Relaxed surfaces of RbWF6 (R-3)

Miller indices refer to the conventional cell with roughly a = 7.7 Å, c = 7.6 Å. A slab's termination, or an adsorbate's site, needn't be the most stable one. Unless it was free, the lattice is the bulk crystal's, which may come from another functional.

A (11-20) slab (18 F, 3 Rb and 3 W atoms, net moment 3 μB), relaxed in r2SCAN:
24
Lattice="5.0924 0 0 -1.3136 6.5917 0 0 0 26.6056" pbc="T T F"
F 2.653 4.013 7.917
F 0.398 2.688 8.383
F 2.564 1.48 9.107
W 1.879 3.242 9.426
Rb 3.735 6.56 9.549
F 1.174 4.998 9.775
F 3.36 3.732 10.535
F 1.081 2.546 10.991
F 3.461 0.77 11.822
F -0.237 6.226 12.158
F 2.055 4.943 12.879
W 2.546 0 13.303
Rb -0.657 3.296 13.303
F 1.724 1.649 13.726
F 4.016 0.365 14.448
F 0.318 5.822 14.784
F 2.698 4.046 15.615
F 0.419 2.86 16.071
F 2.605 1.594 16.83
Rb 0.044 0.031 17.057
W 1.9 3.35 17.18
F 1.215 5.112 17.498
F 3.381 3.904 18.222
F 1.126 2.579 18.688

A (11-20) slab with H added as an adsorbate (36 F, 1 H, 6 Rb and 6 W atoms, net moment 5 μB), relaxed in r2SCAN with the first 26 atoms held:
49
Lattice="3.7788 6.5917 0 -6.406 6.5917 0 0 0 26.6056" pbc="T T F"
F -2.44 4.013 6.667
F -3.753 10.604 6.667
F 0.398 2.688 7.133
F -0.916 9.28 7.133
F -3.842 8.071 7.857
F 1.25 8.071 7.857
W -4.527 9.834 8.176
W 0.565 9.834 8.176
Rb -1.358 6.56 8.299
Rb 3.735 6.56 8.299
F -3.918 4.998 8.525
F 1.174 4.998 8.525
F -1.732 3.732 9.285
F -3.046 10.324 9.285
F 1.081 2.546 9.741
F -0.233 9.137 9.741
F -2.945 7.362 10.572
F 2.147 7.362 10.572
F -5.33 6.226 10.908
F -0.237 6.226 10.908
F -3.038 4.943 11.629
F 2.055 4.943 11.629
Rb -0.657 3.296 12.053
W -3.86 6.592 12.053
W 1.233 6.592 12.053
Rb -1.97 9.888 12.053
F -4.702 8.221 12.496
F 0.422 8.25 12.467
F -2.395 6.967 13.201
F 2.716 6.959 13.185
F -4.755 5.786 13.531
F 0.311 5.848 13.532
F -2.306 4.053 14.378
F -3.746 10.501 14.599
F -0.787 9.431 14.795
F 0.363 2.88 15.02
F 1.366 8.163 15.577
F -3.717 8.211 15.732
Rb -2.618 12.989 15.709
Rb -1.268 6.65 15.802
W -3.112 3.323 15.931
F 1.12 5.02 16.104
W 1.801 3.238 16.2
F -3.818 5.076 16.247
F -2.889 10.268 16.862
F -1.662 3.899 17.004
F 0.846 1.976 17.237
F -0.115 9.121 17.431
H 1.611 3.833 17.752

A (11-20) slab with H added as an adsorbate (36 F, 1 H, 6 Rb and 6 W atoms, net moment 5 μB), relaxed in r2SCAN with the first 26 atoms held:
49
Lattice="3.7788 6.5917 0 -6.406 6.5917 0 0 0 26.6056" pbc="T T F"
F -2.44 4.013 6.667
F -3.753 10.604 6.667
F 0.398 2.688 7.133
F -0.916 9.28 7.133
F -3.842 8.071 7.857
F 1.25 8.071 7.857
W -4.527 9.834 8.176
W 0.565 9.834 8.176
Rb -1.358 6.56 8.299
Rb 3.735 6.56 8.299
F -3.918 4.998 8.525
F 1.174 4.998 8.525
F -1.732 3.732 9.285
F -3.046 10.324 9.285
F 1.081 2.546 9.741
F -0.233 9.137 9.741
F -2.945 7.362 10.572
F 2.147 7.362 10.572
F -5.33 6.226 10.908
F -0.237 6.226 10.908
F -3.038 4.943 11.629
F 2.055 4.943 11.629
Rb -0.657 3.296 12.053
W -3.86 6.592 12.053
W 1.233 6.592 12.053
Rb -1.97 9.888 12.053
F -4.688 8.234 12.469
F 0.412 8.242 12.476
F -2.38 6.957 13.186
F 2.724 6.972 13.169
F -4.76 5.809 13.537
F 0.36 5.839 13.561
F -2.226 4.029 14.501
F -0.842 9.497 14.678
F -3.531 10.652 14.724
F 0.638 2.861 14.897
F -3.714 8.274 15.452
F 1.233 8.12 15.623
Rb 0.041 0.128 15.708
Rb -1.322 6.519 15.816
W 0.495 9.872 15.932
W -4.423 9.879 16.217
F -3.977 5.044 16.257
F 0.92 4.831 16.504
F -3.19 10.999 17.11
F -1.964 3.697 17.152
F -0.647 9.038 17.214
F 0.657 2.475 17.289
H -3.65 9.001 17.415

A (11-20) slab (36 F, 6 Rb and 6 W atoms, net moment 6 μB), relaxed in r2SCAN with the first 26 atoms held:
48
Lattice="3.7788 6.5917 0 -6.406 6.5917 0 0 0 26.6056" pbc="T T F"
F -2.44 4.013 6.667
F -3.753 10.604 6.667
F 0.398 2.688 7.133
F -0.916 9.28 7.133
F -3.842 8.071 7.857
F 1.25 8.071 7.857
W -4.527 9.834 8.176
W 0.565 9.834 8.176
Rb -1.358 6.56 8.299
Rb 3.735 6.56 8.299
F -3.918 4.998 8.525
F 1.174 4.998 8.525
F -1.732 3.732 9.285
F -3.046 10.324 9.285
F 1.081 2.546 9.741
F -0.233 9.137 9.741
F -2.945 7.362 10.572
F 2.147 7.362 10.572
F -5.33 6.226 10.908
F -0.237 6.226 10.908
F -3.038 4.943 11.629
F 2.055 4.943 11.629
Rb -0.657 3.296 12.053
W -3.86 6.592 12.053
W 1.233 6.592 12.053
Rb -1.97 9.888 12.053
F -4.684 8.24 12.487
F 0.41 8.241 12.472
F -2.385 6.949 13.19
F 2.709 6.961 13.19
F -4.767 5.821 13.538
F 0.326 5.823 13.539
F -2.406 4.022 14.386
F -3.643 10.66 14.433
F 0.353 2.871 14.839
F -0.885 9.376 14.809
F -3.738 8.126 15.565
F 1.299 8.136 15.569
Rb -1.276 6.554 15.82
Rb -2.623 13.124 15.801
W -4.529 9.84 15.909
W 0.57 9.876 15.937
F -3.93 5.029 16.26
F 1.139 4.982 16.264
F -2.997 10.301 16.893
F -1.765 3.853 17.014
F 0.947 2.374 17.287
F -0.206 9.063 17.433

A (11-20) slab (36 F, 6 Rb and 6 W atoms, net moment 6 μB), relaxed in HSE06+D4 with the first 26 atoms held:
48
Lattice="3.7788 6.5917 0 -6.406 6.5917 0 0 0 26.6056" pbc="T T F"
F -2.44 4.013 6.667
F -3.753 10.604 6.667
F 0.398 2.688 7.133
F -0.916 9.28 7.133
F -3.842 8.071 7.857
F 1.25 8.071 7.857
W -4.527 9.834 8.176
W 0.565 9.834 8.176
Rb -1.358 6.56 8.299
Rb 3.735 6.56 8.299
F -3.918 4.998 8.525
F 1.174 4.998 8.525
F -1.732 3.732 9.285
F -3.046 10.324 9.285
F 1.081 2.546 9.741
F -0.233 9.137 9.741
F -2.945 7.362 10.572
F 2.147 7.362 10.572
F -5.33 6.226 10.908
F -0.237 6.226 10.908
F -3.038 4.943 11.629
F 2.055 4.943 11.629
Rb -0.657 3.296 12.053
W -3.86 6.592 12.053
W 1.233 6.592 12.053
Rb -1.97 9.888 12.053
F -4.675 8.234 12.468
F 0.417 8.234 12.468
F -2.409 6.964 13.204
F 2.683 6.964 13.204
F -4.777 5.816 13.518
F 0.315 5.816 13.518
F -2.336 3.976 14.497
F -3.65 10.568 14.497
F 0.461 2.811 14.929
F -0.852 9.403 14.929
Rb -6.354 6.636 15.848
Rb -1.262 6.636 15.848
F -3.737 8.209 15.794
F 1.356 8.209 15.794
W -3.179 3.364 16.053
W 1.914 3.364 16.053
F -3.908 5.116 16.278
F 1.185 5.116 16.278
F -1.704 3.983 17.074
F -3.018 10.574 17.074
F 1.089 2.679 17.55
F -0.224 9.271 17.55

A (11-20) slab with H added as an adsorbate (36 F, 1 H, 6 Rb and 6 W atoms, net moment 5 μB), relaxed in HSE06+D4 with the first 26 atoms held:
49
Lattice="3.7788 6.5917 0 -6.406 6.5917 0 0 0 26.6056" pbc="T T F"
F -2.44 4.013 6.667
F -3.753 10.604 6.667
F 0.398 2.688 7.133
F -0.916 9.28 7.133
F -3.842 8.071 7.857
F 1.25 8.071 7.857
W -4.527 9.834 8.176
W 0.565 9.834 8.176
Rb -1.358 6.56 8.299
Rb 3.735 6.56 8.299
F -3.918 4.998 8.525
F 1.174 4.998 8.525
F -1.732 3.732 9.285
F -3.046 10.324 9.285
F 1.081 2.546 9.741
F -0.233 9.137 9.741
F -2.945 7.362 10.572
F 2.147 7.362 10.572
F -5.33 6.226 10.908
F -0.237 6.226 10.908
F -3.038 4.943 11.629
F 2.055 4.943 11.629
Rb -0.657 3.296 12.053
W -3.86 6.592 12.053
W 1.233 6.592 12.053
Rb -1.97 9.888 12.053
F -4.687 8.222 12.482
F 0.428 8.242 12.462
F -2.41 6.966 13.203
F 2.697 6.967 13.192
F -4.764 5.789 13.516
F 0.309 5.837 13.515
F -2.258 3.968 14.504
F -3.691 10.468 14.702
F -0.747 9.375 14.884
F 0.447 2.789 15.068
F 1.386 8.122 15.733
Rb -2.621 12.982 15.745
Rb -1.259 6.593 15.84
F -3.631 8.199 15.87
W -3.108 3.279 16.046
F 1.103 4.953 16.144
W 1.833 3.202 16.279
F -3.828 5.029 16.3
F -2.906 10.296 16.99
F -1.678 3.866 17.129
F 0.881 1.939 17.308
F -0.145 9.119 17.537
H 1.576 3.811 17.808

A (11-20) slab with H added as an adsorbate (36 F, 1 H, 6 Rb and 6 W atoms, net moment 5 μB), relaxed in HSE06+D4 with the first 26 atoms held:
49
Lattice="3.7788 6.5917 0 -6.406 6.5917 0 0 0 26.6056" pbc="T T F"
F -2.44 4.013 6.667
F -3.753 10.604 6.667
F 0.398 2.688 7.133
F -0.916 9.28 7.133
F -3.842 8.071 7.857
F 1.25 8.071 7.857
W -4.527 9.834 8.176
W 0.565 9.834 8.176
Rb -1.358 6.56 8.299
Rb 3.735 6.56 8.299
F -3.918 4.998 8.525
F 1.174 4.998 8.525
F -1.732 3.732 9.285
F -3.046 10.324 9.285
F 1.081 2.546 9.741
F -0.233 9.137 9.741
F -2.945 7.362 10.572
F 2.147 7.362 10.572
F -5.33 6.226 10.908
F -0.237 6.226 10.908
F -3.038 4.943 11.629
F 2.055 4.943 11.629
Rb -0.657 3.296 12.053
W -3.86 6.592 12.053
W 1.233 6.592 12.053
Rb -1.97 9.888 12.053
F -4.675 8.229 12.462
F 0.421 8.235 12.468
F -2.395 6.959 13.19
F 2.701 6.977 13.181
F -4.764 5.801 13.52
F 0.346 5.826 13.537
F -2.188 3.963 14.645
F -0.802 9.471 14.716
F -3.534 10.637 14.832
F 0.669 2.79 14.956
F -3.684 8.268 15.577
Rb -6.352 6.683 15.738
F 1.207 8.059 15.749
Rb -1.349 6.481 15.848
W 0.478 9.812 16.026
F -3.993 4.987 16.308
W -4.445 9.862 16.3
F 0.814 4.748 16.56
F -3.305 11.046 17.219
F -2.043 3.594 17.308
F -0.732 9.007 17.254
F 0.673 2.391 17.352
H -3.648 9.036 17.507
